Relaxed structures: Mg3Cu3P4

In Mg3Cu3P4, every Cu atom was replaced by Ni, Zn or Pd. Each began in the structure of Mg3Cu3P4, and the atoms and the lattice relaxed within its symmetry.

Mg3Cu3P4 (P-43m), relaxed in PBEsol (Quantum ESPRESSO):
{"group": "P-43m", "cell": {"a": 5.581}, "sites": [["Cu", "3c", 0, 0.5, 0.5], ["Mg", "3d", 0, 0, 0.5], ["P", "4e", 0.2887, 0.2887, 0.7113]]}

Mg3Cu3P4 (P-43m), relaxed in LDA (VASP):
{"group": "P-43m", "cell": {"a": 5.541}, "sites": [["Cu", "3c", 0, 0.5, 0.5], ["Mg", "3d", 0, 0, 0.5], ["P", "4e", 0.2884, 0.2884, 0.7116]]}

Mg3Ni3P4 (P-43m), relaxed in PBEsol (Quantum ESPRESSO):
{"group": "P-43m", "cell": {"a": 5.417}, "sites": [["Mg", "3d", 0, 0, 0.5], ["Ni", "3c", 0, 0.5, 0.5], ["P", "4e", 0.3114, 0.3114, 0.6886]]}

Mg3Ni3P4 (P-43m), relaxed in LDA (VASP):
{"group": "P-43m", "cell": {"a": 5.376}, "sites": [["Mg", "3d", 0, 0, 0.5], ["Ni", "3c", 0, 0.5, 0.5], ["P", "4e", 0.3106, 0.3106, 0.6894]]}

Mg3Zn3P4 (P-43m), unstable to distortion according to a learned potential, relaxed in r2SCAN (VASP):
{"group": "P-43m", "cell": {"a": 5.788}, "sites": [["Mg", "3d", 0, 0, 0.5], ["P", "4e", 0.2606, 0.2606, 0.7394], ["Zn", "3c", 0, 0.5, 0.5]]}

Mg3Zn3P4 (P-43m), unstable to distortion according to a learned potential, relaxed in PBEsol (Quantum ESPRESSO):
{"group": "P-43m", "cell": {"a": 5.763}, "sites": [["Mg", "3d", 0, 0, 0.5], ["P", "4e", 0.2632, 0.2632, 0.7368], ["Zn", "3c", 0, 0.5, 0.5]]}

Mg3Zn3P4 (P-43m), unstable to distortion according to a learned potential, relaxed in LDA (VASP):
{"group": "P-43m", "cell": {"a": 5.719}, "sites": [["Mg", "3d", 0, 0, 0.5], ["P", "4e", 0.2636, 0.2636, 0.7364], ["Zn", "3c", 0, 0.5, 0.5]]}

Mg3Pd3P4 (P-43m), relaxed in PBEsol (Quantum ESPRESSO):
{"group": "P-43m", "cell": {"a": 5.709}, "sites": [["Mg", "3d", 0, 0, 0.5], ["P", "4e", 0.2955, 0.2955, 0.7045], ["Pd", "3c", 0, 0.5, 0.5]]}

Mg3Pd3P4 (P-43m), relaxed in LDA (VASP):
{"group": "P-43m", "cell": {"a": 5.67}, "sites": [["Mg", "3d", 0, 0, 0.5], ["P", "4e", 0.2953, 0.2953, 0.7047], ["Pd", "3c", 0, 0.5, 0.5]]}

Mg3Pd3P4 (P-43m), held on the lattice of Mg3Cu3P4, relaxed in r2SCAN (VASP):
{"group": "P-43m", "cell": {"a": 5.61}, "sites": [["Mg", "3d", 0, 0, 0.5], ["P", "4e", 0.2887, 0.2887, 0.7113], ["Pd", "3c", 0, 0.5, 0.5]]}

Mg3Pd3P4 (P-43m), held on the lattice of Mg3Cu3P4, relaxed in PBEsol (Quantum ESPRESSO):
{"group": "P-43m", "cell": {"a": 5.578}, "sites": [["Mg", "3d", 0, 0, 0.5], ["P", "4e", 0.2946, 0.2946, 0.7054], ["Pd", "3c", 0, 0.5, 0.5]]}

Mg3Pd3P4 (P-43m), held on the lattice of Mg3Cu3P4, relaxed in LDA (VASP):
{"group": "P-43m", "cell": {"a": 5.542}, "sites": [["Mg", "3d", 0, 0, 0.5], ["P", "4e", 0.2942, 0.2942, 0.7058], ["Pd", "3c", 0, 0.5, 0.5]]}
